Relaxed structures: I4/mcm Co2B(110) on P-3m1 HfS2(0001)

3 cells of Co2B(110) on 4 of HfS2(0001), with [1-13] along [11-20]; the film is strained by +4.5% and −1.2% in the plane and −1.8% along its normal. The learned potential PET-MAD placed the film on the substrate, for up to three pairs of terminations. DFT then relaxed up to 6 Å on each side of the interface, with the rest of the substrate held and the rest of the film rigid, and the same atoms of each slab alone.

The strained slab of I4/mcm Co2B(110) alone (24 B and 48 Co atoms), relaxed in r2SCAN+rVV10:
72
Lattice="7.2596 0 0 -3.6298 6.287 0 0 0 25.6" pbc="T T F"
Co 0.637 1.011 6.613
Co 3.081 1.053 6.613
Co -0.549 3.149 6.614
Co 4.267 3.107 6.613
Co 0.637 5.203 6.613
Co 3.081 5.245 6.613
Co 5.489 1.032 7.5
Co 1.859 3.128 7.5
Co -1.771 5.224 7.5
B 1.859 1.032 8.244
B 0.044 2.08 8.244
B -1.771 3.128 8.244
B 3.674 4.176 8.244
B 1.859 5.224 8.244
B 0.044 6.271 8.244
Co 3.674 2.08 8.811
Co 0.044 4.176 8.811
Co -3.586 6.271 8.811
Co -1.17 2.073 9.942
Co 1.258 2.087 9.942
Co -2.372 4.183 9.942
Co 2.46 4.168 9.942
Co -1.17 6.264 9.942
Co 1.258 6.279 9.942
Co 3.674 2.08 11.116
Co 0.044 4.176 11.116
Co -3.586 6.271 11.116
B 1.859 1.032 11.669
B 0.044 2.08 11.669
B -1.771 3.128 11.669
B 3.674 4.176 11.669
B 1.859 5.223 11.669
B 0.044 6.271 11.669
Co 5.489 1.032 12.225
Co 1.859 3.128 12.225
Co -1.771 5.223 12.225
Co 0.655 1.043 13.375
Co 3.062 1.021 13.375
Co -0.568 3.117 13.375
Co 4.285 3.139 13.375
Co 0.655 5.235 13.375
Co 3.062 5.212 13.375
Co 5.489 1.032 14.525
Co 1.859 3.128 14.525
Co -1.771 5.223 14.525
B 1.859 1.032 15.081
B 0.044 2.08 15.081
B -1.771 3.128 15.081
B 3.674 4.176 15.081
B 1.859 5.223 15.081
B 0.044 6.271 15.081
Co 3.674 2.08 15.638
Co 0.044 4.176 15.638
Co -3.586 6.271 15.638
Co -1.16 2.091 16.788
Co 1.247 2.069 16.788
Co -2.383 4.165 16.788
Co 2.47 4.187 16.788
Co -1.16 6.283 16.788
Co 1.247 6.26 16.788
Co 3.674 2.08 17.937
Co 0.044 4.176 17.937
Co -3.586 6.271 17.937
B 1.859 1.032 18.494
B 0.044 2.08 18.494
B -1.771 3.128 18.494
B 3.674 4.176 18.494
B 1.859 5.223 18.494
B 0.044 6.271 18.494
Co 5.489 1.032 19.051
Co 1.859 3.128 19.051
Co -1.771 5.223 19.051

The interface (24 B, 48 Co, 16 Hf and 32 S atoms), relaxed in r2SCAN+rVV10:
120
Lattice="7.2596 0 0 -3.6298 6.287 0 0 0 50.4" pbc="T T F"
S 1.813 1.04 7.631
S 5.443 1.04 7.631
S -0.002 4.183 7.631
S 3.628 4.183 7.631
Hf 1.81 3.13 9.066
Hf 5.439 3.13 9.066
Hf -0.005 6.273 9.066
Hf 3.624 6.273 9.066
S -0.003 2.088 10.501
S 3.626 2.088 10.501
S -1.818 5.232 10.501
S 1.812 5.232 10.501
S 1.815 1.048 13.512
S 5.445 1.048 13.512
S 0 4.191 13.512
S 3.63 4.191 13.512
Hf 0 0 14.948
Hf 3.63 0 14.948
Hf -1.815 3.143 14.948
Hf 1.815 3.143 14.948
S 0 2.096 16.384
S 3.63 2.096 16.384
S -1.815 5.239 16.384
S 1.815 5.239 16.384
S 1.815 1.048 19.397
S 5.445 1.048 19.397
S 0 4.191 19.397
S 3.63 4.191 19.397
Hf 0 0 20.833
Hf 3.63 0 20.833
Hf -1.815 3.143 20.833
Hf 1.815 3.143 20.833
S 0 2.096 22.269
S 3.63 2.096 22.269
S -1.815 5.239 22.269
S 1.815 5.239 22.269
S 1.806 1.127 25.217
S 5.436 1.12 25.227
S -0.011 4.268 25.199
S 3.612 4.282 25.211
Hf 3.615 0.06 26.639
Hf -1.843 3.23 26.627
Hf 1.792 3.227 26.605
Hf -0.006 0.089 26.654
S 3.581 2.143 28.101
S -0.037 2.257 28.132
S -1.82 5.312 28.073
S 1.872 5.308 28.136
Co 3.101 1.419 30.217
Co -0.631 3.193 30.237
Co 2.873 5.369 30.253
B 2.793 3.383 30.848
B 0.907 0.22 30.896
B 6.571 1.14 30.896
B 4.952 2.138 30.85
B 1.124 4.3 30.898
B -0.467 5.212 30.899
Co -2.451 4.374 31.298
Co 4.737 0.122 31.365
Co 1.152 2.189 31.362
Co 2.333 0.095 32.407
Co 3.571 2.236 32.471
Co 7.143 0.089 32.612
Co -1.241 2.253 32.581
Co -0.076 4.255 32.613
Co 2.361 4.364 32.583
Co 4.762 0.129 33.71
Co 1.148 2.216 33.709
Co -2.481 4.329 33.663
B 1.17 0.133 34.232
B 4.753 2.23 34.238
B 2.973 3.258 34.239
B -0.684 5.395 34.232
B -0.683 1.185 34.266
B 1.157 4.315 34.267
Co 2.958 1.178 34.814
Co -0.677 3.276 34.842
Co 2.964 5.365 34.841
Co 0.532 1.167 35.982
Co 5.385 1.189 35.982
Co 1.755 3.285 35.982
Co 4.162 3.262 35.982
Co -1.875 5.381 35.982
Co 0.532 5.358 35.982
Co 2.958 1.178 37.132
Co -0.671 3.274 37.132
Co 2.958 5.369 37.132
B 1.143 0.13 37.689
B -0.672 1.178 37.689
B 4.773 2.226 37.689
B 2.958 3.274 37.689
B 1.143 4.321 37.689
B -0.672 5.369 37.689
Co 4.773 0.13 38.245
Co 1.143 2.226 38.245
Co -2.486 4.321 38.245
Co -0.06 0.141 39.395
Co 2.347 0.119 39.395
Co 3.57 2.237 39.395
Co 5.977 2.215 39.395
Co -0.06 4.333 39.395
Co 2.347 4.31 39.395
Co 4.773 0.13 40.545
Co 1.143 2.226 40.545
Co -2.486 4.321 40.545
B 1.143 0.13 41.101
B -0.672 1.178 41.101
B 4.773 2.226 41.101
B 2.958 3.274 41.101
B 1.143 4.321 41.101
B -0.672 5.369 41.101
Co 2.958 1.178 41.658
Co -0.671 3.274 41.658
Co 2.958 5.369 41.658
Co 0.532 1.167 42.808
Co 5.385 1.189 42.808
Co 1.755 3.285 42.808
Co 4.162 3.262 42.808
Co -1.875 5.381 42.808
Co 0.532 5.358 42.808

The strained slab of I4/mcm Co2B(110) alone (24 B and 48 Co atoms), relaxed in r2SCAN+rVV10:
72
Lattice="7.2596 0 0 -3.6298 6.287 0 0 0 25.6" pbc="T T F"
Co 2.961 1.177 6.576
Co -0.661 3.282 6.579
Co 2.978 5.394 6.579
B 1.143 0.154 7.069
B -0.667 1.198 7.083
B 4.766 2.242 7.083
B 2.985 3.292 7.1
B 1.16 4.361 7.086
B -0.642 5.37 7.079
Co 4.78 0.151 7.58
Co 1.173 2.279 7.573
Co -2.481 4.324 7.579
Co 2.358 0.143 8.784
Co -0.056 0.153 8.792
Co -1.271 2.239 8.792
Co 3.575 2.247 8.802
Co -0.054 4.344 8.798
Co 2.362 4.335 8.802
Co 4.779 0.149 9.922
Co 1.148 2.244 9.915
Co -2.476 4.344 9.917
B 1.152 0.15 10.513
B -0.662 1.195 10.509
B 4.787 2.242 10.51
B 2.967 3.292 10.508
B 1.146 4.342 10.51
B -0.669 5.392 10.508
Co 2.964 1.199 11.059
Co -0.665 3.292 11.061
Co 2.964 5.387 11.059
Co 0.539 1.186 12.225
Co 5.391 1.208 12.225
Co 1.762 3.304 12.225
Co 4.168 3.281 12.225
Co -1.868 5.399 12.225
Co 0.539 5.377 12.225
Co 2.965 1.197 13.375
Co -0.665 3.293 13.375
Co 2.965 5.388 13.375
B 1.15 0.149 13.931
B -0.665 1.197 13.931
B 4.78 2.245 13.931
B 2.965 3.293 13.931
B 1.15 4.34 13.931
B -0.665 5.388 13.931
Co 4.78 0.149 14.488
Co 1.15 2.245 14.488
Co -2.48 4.34 14.488
Co 2.353 0.138 15.638
Co -0.053 0.16 15.638
Co -1.276 2.233 15.638
Co 3.576 2.256 15.638
Co 2.353 4.329 15.638
Co -0.053 4.352 15.638
Co 4.78 0.149 16.788
Co 1.15 2.245 16.788
Co -2.48 4.34 16.788
B 1.15 0.149 17.344
B -0.665 1.197 17.344
B 4.78 2.245 17.344
B 2.965 3.293 17.344
B 1.15 4.34 17.344
B -0.665 5.388 17.344
Co 2.965 1.197 17.901
Co -0.665 3.293 17.901
Co 2.965 5.388 17.901
Co 0.539 1.186 19.051
Co 5.391 1.208 19.051
Co 1.762 3.304 19.051
Co 4.168 3.281 19.051
Co -1.868 5.399 19.051
Co 0.539 5.377 19.051
